Relaxed crystal structures

Na3NbO4 (P63mc), relaxed in r2SCAN:
{"group": "P6_3mc", "cell": {"a": 7.201, "c": 5.59}, "sites": [["Na", "6c", 0.8322, 0.1678, 0.985], ["Nb", "2b", "1/3", "2/3", -0.0033], ["O", "2b", "1/3", "2/3", 0.3261], ["O", "6c", 0.191, 0.809, 0.8958]]}

Na3NbO4 (Pmn21), relaxed in r2SCAN:
{"group": "Pmn2_1", "cell": {"a": 7.269, "b": 6.267, "c": 5.506}, "sites": [["Na", "4b", 0.2443, 0.3314, 0.985], ["Na", "2a", 0.5, 0.8318, 0.9845], ["Nb", "2a", 0, 0.8302, 0.0011], ["O", "4b", 0.2113, 0.6879, 0.9003], ["O", "2a", 0, 0.1133, 0.901], ["O", "2a", 0.5, 0.1731, 0.8363]]}
